Crystal record: Ta4NbV2 (Cmmm)

Ta4NbV2 was derived from Ta4V3 (P6/mmm; itself a constructed crystal) by replacing 33.3% of the V by Nb in an ordered pattern.

r2SCAN: meta-GGA DFT (our DFT code), gave the structure
HSE06: hybrid DFT (our DFT code), relaxed for itself
PBEsol: plane-wave DFT (our DFT code), relaxed for itself
LDA+SOC: plane-wave DFT (GPAW), at the r2SCAN geometry

Computing times, on virtual CPUs of a shared AMD EPYC server
Method | k-points | One run
r2SCAN (our DFT code) | 9×9×7 | 80 s on 1 CPU
r2SCAN (VASP) | 9×9×7 | not given
PBEsol (our DFT code) | 9×9×7 | 46 s on 1 CPU
LDA+SOC (GPAW) | 9×9×7 | not given
v2-sregTM (VASP) | 9×9×7 | not given
TPSS (VASP) | 9×9×7 | not given
HSE06 (our DFT code) | 7×7×6 | 61 s on 4 CPUs
One run is the wall time to compute the 7-atom cell from scratch, at fixed geometry with those k-points, plus any analysis of its bands, orbitals and charges, which differs between methods.

HSE06 tends to make a metal's bands too wide and its moments too large, so a GGA is often nearer to measurement. The density of states is a broadened average over interpolated bands, and can be 20% or more from the value at the Fermi level itself. A review of the runs doubts the density of states from HSE06 (our DFT code), as the k-mesh, or the interpolation on it, may be too coarse.

The crystal is orthorhombic (Cmmm). Its primitive cell in extended XYZ format, in Å:
7
Lattice="5.0927 0 0 -2.5464 4.3112 0 0 0 5.3842" pbc="T T T"
Nb 2.546 0 2.692
V 1.273 2.156 2.692
V -1.273 2.156 2.692
Ta 0 2.85 0
Ta 2.546 1.462 0
Ta 0 0 1.292
Ta 0 0 4.093

At 0 K, r2SCAN finds no imaginary vibration at the zone centre.

Property | Method and value
Formation energy (eV/atom) | r2SCAN gives 0.014, HSE06 gives −0.029, PBEsol gives 0.030
Volume per atom (Å³) | r2SCAN gives 16.89, HSE06 gives 16.82, PBEsol gives 16.53
Bulk modulus (GPa) | HSE06 gives 206, PBEsol gives 201
Density of states within 0.4 eV of E_F (states/eV per atom) | r2SCAN gives 0.90, HSE06 gives 0.63, PBEsol gives 0.99, LDA+SOC gives 1.06
Shear modulus (GPa) | HSE06 gives 68, PBEsol gives 64
Debye temperature from elasticity (K) | HSE06 gives 299, PBEsol gives 290

It has no band gap in r2SCAN, and the states at the Fermi level are mainly Ta d and V d. It has none in HSE06 either.